Relaxed structures from a DFT study of a free-standing (110) film of 6 cation layers cut from tetragonal (P42/nmc) Hf0.5Zr0.5O2; indexed on a 3.6 × 3.6 × 5.2 Å cell, Hf and Zr in alternate planes, with 1 × (3 O replaced by 2 N) on each face per 26 Å² cell

They can include metastable forms, forms that only their symmetry keeps from distorting, and reference structures, such as a clean host or a free molecule. Many lattices were held, and may come from another functional. Learned potentials proposed many of the starting structures, and made any amorphous part.

A film (6 Hf, 4 N, 18 O and 6 Zr atoms), relaxed in r2SCAN+rVV10:
34
Lattice="5.0625 0 0 0 5.1806 0 0 0 29.1" pbc="T T F"
O 3.617 0.618 7.022
O 1.056 3.167 7.646
Zr 2.461 4.562 8.145
Hf 4.753 1.782 8.203
N 1.106 0.617 9.272
N 3.585 3.146 9.342
O 3.628 0.497 9.516
Hf 2.398 1.813 10.473
Zr 4.865 4.704 10.76
O 0.99 3.085 11.18
O 3.765 1.1 11.896
O 1.228 0.648 12.073
O 3.911 3.774 12.456
Hf 0.154 2.235 13.012
Zr 2.709 5.142 13.453
O 1.417 3.564 13.922
O 3.784 1.564 14.436
O 1.223 1.132 14.653
O 3.566 4.286 15.206
Hf 2.3 2.701 15.649
Zr 4.864 0.42 16.09
O 1.135 4.071 16.682
O 3.788 2.039 17.015
O 1.251 1.591 17.19
O 4.046 4.753 17.941
Hf 0.128 3.114 18.33
Zr 2.583 0.804 18.632
O 1.347 2.13 19.582
N 3.88 2.066 19.816
N 1.371 4.652 19.755
Zr 0.218 0.868 20.928
Hf 2.511 3.258 20.913
O 3.858 4.68 21.439
O 1.382 2.065 22.078

A film (6 Hf, 4 N, 18 O and 6 Zr atoms), relaxed in r2SCAN+rVV10:
34
Lattice="5.0625 0 0 0 5.1806 0 0 0 28.8" pbc="T T F"
O 3.947 3.585 6.995
O 1.383 0.999 7.627
Hf 0.038 2.422 8.148
Zr 2.775 4.776 8.13
N 3.938 1.012 9.239
N 1.416 3.587 9.243
O 3.974 3.566 9.543
Zr 5.049 4.971 10.546
Hf 2.683 2.502 10.661
O 1.647 0.78 11.336
O 4.07 1.36 11.927
O 1.322 3.417 11.994
O 3.803 3.954 11.968
Zr 2.478 5.122 13.068
Hf 4.941 2.65 13.25
O 1.219 1.435 14.214
O 3.708 1.074 14.405
O 1.175 4.081 14.394
O 3.749 3.72 14.585
Hf 2.409 2.505 15.55
Zr 5.009 0.032 15.732
O 1.269 1.204 16.831
O 3.851 1.738 16.807
O 1.538 3.798 16.871
O 4.178 4.375 17.465
Hf 0.152 2.654 18.14
Zr 2.517 0.185 18.252
O 1.443 1.59 19.256
N 3.948 1.57 19.557
N 1.406 4.144 19.559
Zr 0.244 0.381 20.67
Hf 2.569 2.734 20.652
O 3.914 4.158 21.177
O 1.416 1.571 21.805

A film (6 Hf, 4 N, 18 O and 6 Zr atoms), relaxed in r2SCAN+rVV10:
34
Lattice="5.0625 0 0 0 5.1806 0 0 0 28.8" pbc="T T F"
O 3.71 3.641 7.005
O 1.142 1.027 7.72
Hf 4.881 2.499 8.158
Zr 2.556 4.799 8.166
N 3.716 1.087 9.146
N 1.209 3.584 9.282
O 3.768 3.699 9.623
Hf 2.534 2.389 10.537
Zr 4.94 5.133 10.492
O 1.712 0.602 11.292
O 4.241 1.741 11.624
O 1.699 3.206 12.211
O 4.195 4.367 12.211
Zr 2.422 5.023 13.137
Hf 4.944 2.685 13.244
O 1.167 1.358 14.236
O 3.701 1.145 14.265
O 1.125 4.021 14.45
O 3.688 3.755 14.625
Hf 2.375 2.465 15.533
Zr 4.947 0.054 15.705
O 3.862 1.702 16.733
O 1.27 1.149 16.825
O 1.557 3.74 16.897
O 4.181 4.355 17.471
Hf 0.144 2.618 18.13
Zr 2.481 0.105 18.249
O 1.419 1.526 19.247
N 3.922 1.545 19.533
N 1.359 4.082 19.557
Hf 2.533 2.683 20.642
Zr 0.202 0.342 20.653
O 3.861 4.129 21.155
O 1.372 1.526 21.795
